Relaxed structures: P63/mmc Nb2AlC(0001) on C2/c Nb2O5(100)

6 cells of Nb2AlC(0001) on 2 of Nb2O5(100), with [1-100] along [001]; the film is strained by +4.8% and +3.4% in the plane and −3.8% along its normal. The learned potential PET-MAD placed the film on the substrate, for up to three pairs of terminations. DFT then relaxed up to 6 Å on each side of the interface, with the rest of the substrate held and the rest of the film rigid, and the same atoms of each slab alone.

The interface (12 Al, 12 C, 48 Nb and 60 O atoms), relaxed in r2SCAN+rVV10:
132
Lattice="0 5.5447 0 -9.7361 0 0 0 0 43.2" pbc="T T F"
O -5.008 2.349 6.763
O -0.14 2.349 6.763
O -9.595 5.122 6.766
O -4.726 5.122 6.766
O -7.405 2.125 7.548
O -2.537 2.125 7.548
O -7.199 4.896 7.546
O -2.331 4.896 7.546
Nb -5.954 0.767 7.564
Nb -1.086 0.767 7.564
Nb -8.659 3.539 7.563
Nb -3.791 3.539 7.563
O -5.383 0.87 9.355
O -0.515 0.87 9.355
O -9.223 3.641 9.356
O -4.355 3.641 9.356
O -7.583 0.005 10.692
O -2.716 0.005 10.692
O -7.022 2.777 10.691
O -2.154 2.777 10.691
Nb -6.051 1.32 11.093
Nb -1.183 1.32 11.093
Nb -8.552 4.093 11.093
Nb -3.684 4.093 11.093
O -9.384 2.2 11.899
O -4.516 2.2 11.899
O -5.22 4.972 11.899
O -0.352 4.972 11.899
O -6.95 1.142 12.99
O -2.082 1.142 12.99
O -7.654 3.915 12.99
O -2.786 3.915 12.99
Nb -8.477 2.033 13.806
Nb -3.609 2.033 13.806
Nb -6.127 4.805 13.806
Nb -1.259 4.805 13.806
O -9.46 0.571 14.188
O -4.592 0.571 14.188
O -5.144 3.344 14.188
O -0.276 3.344 14.188
O -7.788 2.5 15.527
O -2.92 2.5 15.527
O -6.816 5.272 15.527
O -1.948 5.272 15.527
O -5.144 1.657 16.867
O -0.276 1.657 16.867
O -9.46 4.429 16.867
O -4.592 4.429 16.867
Nb -6.127 0.195 17.249
Nb -1.259 0.195 17.249
Nb -8.477 2.967 17.249
Nb -3.609 2.967 17.249
O -7.654 1.086 18.064
O -2.786 1.086 18.064
O -6.95 3.858 18.064
O -2.082 3.858 18.064
O -9.421 2.735 19.13
O -5.183 5.508 19.131
O -0.395 0.006 19.171
O -4.474 2.779 19.171
Nb -3.735 1.099 19.943
Nb -1.132 3.871 19.943
Nb -8.6 1.089 19.991
Nb -6.004 3.861 19.99
O -7.151 2.413 20.468
O -7.452 5.185 20.467
O -2.343 2.627 20.778
O -2.526 5.399 20.778
O -4.931 1.096 21.627
O -9.674 3.868 21.628
O -9.694 1.075 21.765
O -4.912 3.848 21.765
Nb -3.599 2.441 22.346
Nb -8.351 2.516 22.289
Nb -1.269 5.214 22.346
Nb -6.254 5.29 22.289
O -7.152 1.369 23.311
O -7.452 4.141 23.31
O -2.546 1.121 23.35
O -2.322 3.893 23.351
O -9.377 2.609 24.012
O -5.228 5.38 24.012
O -4.695 2.417 24.224
O -0.172 5.19 24.224
Nb -6.317 1.317 25.269
Nb -8.286 4.09 25.269
Nb -3.224 1.344 25.376
Nb -0.055 1.324 25.441
Nb -4.811 4.096 25.44
Nb -1.642 4.116 25.376
C -8.112 0.406 26.425
C -6.491 3.179 26.425
C -1.619 0.351 26.614
C -4.82 0.485 26.614
C -3.247 3.124 26.614
C -0.046 3.258 26.614
Nb -8.083 2.25 27.646
Nb -6.519 5.023 27.646
Nb -1.616 2.251 27.744
Nb -3.25 5.024 27.744
Nb -4.893 2.257 27.783
Nb -9.709 5.029 27.784
Al -9.735 1.343 29.933
Al -6.489 1.343 29.933
Al -3.244 1.343 29.933
Al -8.112 4.115 29.933
Al -4.867 4.115 29.933
Al -1.621 4.115 29.933
Nb -8.113 2.26 32.089
Nb -4.868 2.26 32.089
Nb -1.622 2.26 32.089
Nb -6.49 5.032 32.089
Nb -3.245 5.032 32.089
Nb 0 5.032 32.089
C -8.113 0.411 33.273
C -4.867 0.411 33.273
C -1.622 0.411 33.273
C -6.49 3.184 33.273
C -3.245 3.184 33.273
C 0.001 3.184 33.273
Nb -6.491 1.332 34.464
Nb -3.246 1.332 34.464
Nb 0 1.332 34.464
Nb -8.114 4.104 34.464
Nb -4.868 4.104 34.464
Nb -1.623 4.104 34.464
Al -8.103 2.249 36.611
Al -4.858 2.249 36.611
Al -1.613 2.249 36.611
Al -9.726 5.022 36.611
Al -6.481 5.022 36.611
Al -3.235 5.022 36.611

The strained slab of P63/mmc Nb2AlC(0001) alone (12 Al, 12 C and 24 Nb atoms), relaxed in r2SCAN+rVV10:
48
Lattice="0 5.5447 0 -9.7361 0 0 0 0 25.6" pbc="T T F"
Nb -6.492 1.535 7.184
Nb -3.246 1.535 7.184
Nb -0.001 1.535 7.184
Nb -8.114 4.308 7.184
Nb -4.869 4.308 7.184
Nb -1.624 4.308 7.184
C -8.114 0.612 8.269
C -4.869 0.612 8.269
C -1.624 0.612 8.269
C -6.492 3.385 8.269
C -3.246 3.385 8.269
C -0.001 3.385 8.269
Nb -8.114 2.46 9.487
Nb -4.869 2.46 9.487
Nb -1.624 2.46 9.487
Nb -6.492 5.233 9.487
Nb -3.246 5.233 9.487
Nb -0.001 5.233 9.487
Al -6.491 1.546 11.693
Al -3.246 1.546 11.693
Al 0 1.546 11.693
Al -8.114 4.318 11.693
Al -4.869 4.318 11.693
Al -1.623 4.318 11.693
Nb -8.115 2.462 13.849
Nb -4.87 2.462 13.849
Nb -1.624 2.462 13.849
Nb -6.492 5.235 13.849
Nb -3.247 5.235 13.849
Nb -0.001 5.235 13.849
C -8.114 0.614 15.034
C -4.869 0.614 15.034
C -1.624 0.614 15.034
C -6.492 3.386 15.034
C -3.246 3.386 15.034
C -0.001 3.386 15.034
Nb -6.493 1.535 16.224
Nb -3.247 1.535 16.224
Nb -0.002 1.535 16.224
Nb -8.115 4.307 16.224
Nb -4.87 4.307 16.224
Nb -1.625 4.307 16.224
Al -8.105 2.452 18.371
Al -4.86 2.452 18.371
Al -1.614 2.452 18.371
Al -9.728 5.224 18.371
Al -6.482 5.224 18.371
Al -3.237 5.224 18.371

The interface (12 Al, 12 C, 48 Nb and 60 O atoms), relaxed in r2SCAN+rVV10:
132
Lattice="0 5.5447 0 -9.7361 0 0 0 0 44.8" pbc="T T F"
O -5.008 2.349 7.189
O -0.14 2.349 7.189
O -9.595 5.122 7.192
O -4.726 5.122 7.192
Nb -5.954 0.767 7.99
Nb -1.086 0.767 7.99
O -7.405 2.125 7.974
O -2.537 2.125 7.974
Nb -8.659 3.539 7.989
Nb -3.791 3.539 7.989
O -7.199 4.896 7.972
O -2.331 4.896 7.972
O -5.383 0.87 9.781
O -0.515 0.87 9.781
O -9.223 3.641 9.782
O -4.355 3.641 9.782
O -7.583 0.005 11.118
O -2.716 0.005 11.118
O -7.022 2.777 11.117
O -2.154 2.777 11.117
Nb -6.051 1.32 11.519
Nb -1.183 1.32 11.519
Nb -8.552 4.093 11.519
Nb -3.684 4.093 11.519
O -9.384 2.2 12.325
O -4.516 2.2 12.325
O -5.22 4.972 12.325
O -0.352 4.972 12.325
O -6.95 1.142 13.416
O -2.082 1.142 13.416
O -7.654 3.915 13.416
O -2.786 3.915 13.416
Nb -8.477 2.033 14.232
Nb -3.609 2.033 14.232
Nb -6.127 4.805 14.232
Nb -1.259 4.805 14.232
O -9.46 0.571 14.614
O -4.592 0.571 14.614
O -5.144 3.344 14.614
O -0.276 3.344 14.614
O -7.788 2.5 15.953
O -2.92 2.5 15.953
O -6.816 5.272 15.953
O -1.948 5.272 15.953
O -5.144 1.657 17.293
O -0.276 1.657 17.293
O -9.46 4.429 17.293
O -4.592 4.429 17.293
Nb -6.127 0.195 17.675
Nb -1.259 0.195 17.675
Nb -8.477 2.967 17.675
Nb -3.609 2.967 17.675
O -7.654 1.086 18.49
O -2.786 1.086 18.49
O -6.95 3.858 18.49
O -2.082 3.858 18.49
O -5.224 0.022 19.585
O -0.35 0.044 19.586
O -9.385 2.816 19.586
O -4.512 2.794 19.585
Nb -8.549 0.95 20.366
Nb -3.681 0.94 20.365
Nb -6.054 3.712 20.365
Nb -1.187 3.722 20.366
O -7.04 2.247 20.793
O -2.164 2.257 20.802
O -7.571 5.029 20.802
O -2.695 5.02 20.793
O -4.346 1.188 22.209
O -9.199 1.486 22.181
O -5.386 3.959 22.208
O -0.535 4.26 22.179
O -7.237 0.116 23.52
O -2.491 2.888 23.521
Nb -8.549 1.419 23.902
Nb -3.703 1.482 23.905
Nb -1.179 4.191 23.902
Nb -6.026 4.255 23.905
O -2.376 0.147 24.629
O -7.353 2.919 24.629
O -5.055 0.111 24.849
O -0.262 2.708 24.827
O -4.673 2.884 24.849
O -9.466 5.479 24.827
Al -2.39 0.175 26.515
Al -7.334 2.948 26.515
Al -5.567 0.189 26.579
Al -0.652 2.719 26.593
Al -4.162 2.963 26.579
Al -9.07 5.491 26.592
Nb -7.313 1.046 28.583
Nb -4.036 1.052 28.627
Nb -5.69 3.825 28.628
Nb -2.413 3.817 28.581
Nb -0.81 1.022 28.655
Nb -8.917 3.794 28.656
C -8.913 1.948 29.838
C -5.683 1.96 29.808
C -2.426 1.975 29.821
C -7.301 4.747 29.821
C -4.042 4.733 29.808
C -0.814 4.72 29.838
Nb -8.914 0.115 31.018
Nb -5.676 0.121 31.001
Nb -2.434 0.111 31.01
Nb -7.292 2.884 31.01
Nb -4.049 2.893 31.001
Nb -0.813 2.887 31.018
Al -7.298 1.021 33.175
Al -4.053 1.021 33.175
Al -0.808 1.021 33.175
Al -8.921 3.793 33.175
Al -5.676 3.793 33.175
Al -2.43 3.793 33.175
Nb -8.916 0.103 35.353
Nb -5.67 0.103 35.353
Nb -2.425 0.103 35.353
Nb -7.293 2.876 35.353
Nb -4.048 2.876 35.353
Nb -0.802 2.876 35.353
C -8.917 1.954 36.501
C -5.672 1.954 36.501
C -2.426 1.954 36.501
C -7.294 4.727 36.501
C -4.049 4.727 36.501
C -0.804 4.727 36.501
Nb -7.294 1.031 37.64
Nb -4.049 1.031 37.64
Nb -0.803 1.031 37.64
Nb -8.917 3.803 37.64
Nb -5.671 3.803 37.64
Nb -2.426 3.803 37.64

The strained slab of P63/mmc Nb2AlC(0001) alone (12 Al, 12 C and 24 Nb atoms), relaxed in r2SCAN+rVV10:
48
Lattice="0 5.5447 0 -9.7361 0 0 0 0 25.6" pbc="T T F"
Al -8.913 0.104 7.225
Al -5.669 0.101 7.225
Al -2.423 0.102 7.225
Al -7.287 2.875 7.225
Al -4.042 2.873 7.225
Al -0.797 2.877 7.225
Nb -7.295 1.017 9.369
Nb -4.05 1.017 9.37
Nb -0.804 1.018 9.37
Nb -8.917 3.79 9.37
Nb -5.672 3.79 9.37
Nb -2.427 3.79 9.369
C -8.918 1.94 10.559
C -5.673 1.94 10.56
C -2.427 1.94 10.56
C -7.295 4.712 10.56
C -4.05 4.712 10.56
C -0.805 4.712 10.559
Nb -8.916 0.09 11.742
Nb -5.671 0.09 11.743
Nb -2.425 0.09 11.742
Nb -7.293 2.862 11.743
Nb -4.047 2.862 11.743
Nb -0.803 2.863 11.742
Al -7.3 1.006 13.911
Al -4.054 1.006 13.911
Al -0.809 1.006 13.911
Al -8.922 3.779 13.911
Al -5.677 3.779 13.911
Al -2.432 3.779 13.911
Nb -8.917 0.089 16.089
Nb -5.672 0.089 16.089
Nb -2.426 0.089 16.089
Nb -7.294 2.861 16.089
Nb -4.049 2.861 16.089
Nb -0.804 2.861 16.089
C -8.918 1.94 17.236
C -5.673 1.94 17.236
C -2.428 1.94 17.236
C -7.296 4.712 17.236
C -4.05 4.712 17.236
C -0.805 4.712 17.236
Nb -7.295 1.016 18.375
Nb -4.05 1.016 18.375
Nb -0.805 1.016 18.375
Nb -8.918 3.789 18.375
Nb -5.673 3.789 18.375
Nb -2.427 3.789 18.375
